Relaxed point defects in Ti7C6 (R-3)

Each is one defect in a periodic cell, named by the atoms that it adds and removes. Nearby atoms may have rearranged, and its site needn't be the most stable one. Unless it was free, the lattice is the bulk crystal's, which may come from another functional.

Cu in place of one Ti atom (C36CuTi41), relaxed in r2SCAN:
78
Lattice="0 9.349 2.5112 -8.0965 4.6745 -2.5112 -8.0965 0 7.5335" pbc="T T T"
Ti -7.449 6.405 -1.182
C -3.485 4.01 -0.021
C -6.33 5.017 0
C -9.267 6.019 -0.002
C -6.917 8.002 0.002
C -7.532 11.032 -0.005
Ti -2.235 2.675 1.194
Ti -5.203 3.773 1.183
Ti -8.731 7.611 1.187
Ti -6.278 9.652 1.185
Ti -9.301 10.77 1.15
Ti -8.095 4.668 1.258
Ti -0.017 4.678 1.259
Ti -10.964 5.589 1.335
Cu -2.863 5.575 1.341
Ti -5.858 6.687 1.335
Ti -3.397 8.747 1.34
Ti -4.052 11.676 1.256
Ti -6.924 12.596 1.327
C -6.927 3.326 2.518
C -9.846 4.334 2.52
C -12.726 5.326 2.508
C -4.665 5.342 2.516
C -7.514 6.358 2.514
C -10.395 7.349 2.511
C -2.281 7.405 2.514
C -5.202 8.349 2.502
C -10.975 10.343 2.496
C -2.877 10.343 2.525
C -5.804 11.345 2.517
C -8.678 12.334 2.505
C -1.707 4.305 2.563
Ti -8.741 2.935 3.702
Ti -14.374 4.986 3.703
Ti -6.26 4.981 3.695
Ti -9.278 6.095 3.697
Ti -12.776 9.95 3.692
Ti -4.693 9.956 3.701
Ti -10.326 11.992 3.697
Ti -5.871 2.025 3.837
Ti -11.504 4.067 3.838
Ti -3.392 4.081 3.807
Ti -12.148 7.013 3.765
Ti -4.046 7.015 3.752
Ti -6.921 7.93 3.836
Ti -9.917 9.035 3.835
Ti -7.456 11.081 3.834
Ti -1.821 9.051 3.852
C -7.521 1.685 5.029
C -10.393 2.677 5.017
C -13.323 3.68 5.014
C -5.217 3.68 5.018
C -10.978 5.664 5.039
C -13.898 6.676 5.028
C -5.796 6.676 5.031
C -8.673 7.662 5.01
C -11.568 8.703 5.022
C -3.471 8.701 5.034
C -14.442 9.688 5.012
C -6.346 9.687 5.016
C -9.271 10.695 5.017
Ti -9.276 1.427 6.212
Ti -12.783 5.263 6.208
Ti -10.312 7.319 6.204
Ti -13.334 8.439 6.2
Ti -5.227 8.437 6.21
Ti -6.917 3.251 6.347
Ti -7.444 6.411 6.343
Ti -8.095 9.353 6.281
Ti -10.967 10.26 6.345
Ti -13.969 11.379 6.348
Ti -9.939 4.374 6.377
C -8.691 3.003 7.536
C -9.238 6.032 7.483
C -6.925 8.004 7.539
C -9.852 8.996 7.539
C -12.728 10.007 7.528
Ti -8.764 7.597 8.706

Cu in place of one C atom (C35CuTi42), relaxed in r2SCAN:
78
Lattice="0 9.349 2.5112 -8.0965 4.6745 -2.5112 -8.0965 0 7.5335" pbc="T T T"
Ti -7.363 6.309 -1.076
Ti -8.053 9.475 -1.132
C -3.477 4.035 0.006
C -6.323 5.013 0.029
C -9.258 6.023 -0.003
C -6.914 8.002 0.025
C -7.509 11.053 0.023
Ti -5.22 3.745 1.205
Ti -8.731 7.617 1.183
Ti -6.256 9.669 1.207
Ti -9.284 10.793 1.206
Ti -2.457 2.604 1.341
Ti -8.097 4.665 1.286
Ti -10.959 5.584 1.331
Ti -2.858 5.59 1.326
Ti -3.432 8.727 1.322
Ti -6.906 12.603 1.341
Ti -5.851 6.703 1.358
C -6.92 3.328 2.52
C -9.842 4.334 2.525
C -1.735 4.341 2.519
C -12.722 5.322 2.498
C -4.619 5.326 2.517
C -7.509 6.359 2.53
C -10.381 7.356 2.504
C -2.295 7.36 2.506
C -5.216 8.352 2.512
C -2.875 10.335 2.507
C -10.966 10.354 2.521
C -5.797 11.345 2.523
C -8.669 12.345 2.511
Ti -8.735 2.938 3.711
Ti -14.379 5.003 3.695
Ti -6.266 4.992 3.7
Ti -9.274 6.101 3.694
Ti -4.689 9.947 3.697
Ti -12.756 9.983 3.701
Ti -10.318 12.006 3.702
Ti -5.838 2.015 3.806
Ti -11.52 4.062 3.812
Ti -3.395 4.085 3.845
Ti -12.121 7.013 3.761
Ti -4.04 7.016 3.771
Ti -6.912 7.927 3.843
Ti -9.905 9.046 3.831
Ti -1.813 9.053 3.829
Ti -7.455 11.083 3.838
C -7.513 1.689 5.026
C -10.403 2.672 5.006
C -13.32 3.685 5.016
C -5.177 3.687 5.004
C -11.001 5.688 5.013
C -13.884 6.677 5.028
C -5.797 6.674 5.029
C -8.674 7.663 5.012
C -11.558 8.704 5.016
C -3.463 8.699 5.029
C -14.443 9.686 5.016
C -6.342 9.685 5.016
C -9.26 10.699 5.008
Ti -9.334 1.273 6.085
Ti -6.749 3.287 6.232
Ti -12.784 5.273 6.208
Ti -10.327 7.35 6.2
Ti -13.334 8.438 6.205
Ti -5.225 8.429 6.211
Ti -12.137 2.337 6.272
Ti -10.013 4.461 6.26
Ti -8.083 9.345 6.252
Ti -10.988 10.273 6.314
Ti -13.948 11.394 6.345
Ti -7.458 6.397 6.358
Cu -8.671 2.97 7.512
C -9.267 6.019 7.526
C -6.924 8.008 7.536
C -9.866 8.989 7.501
C -12.728 10.003 7.53
Ti -8.741 7.633 8.713
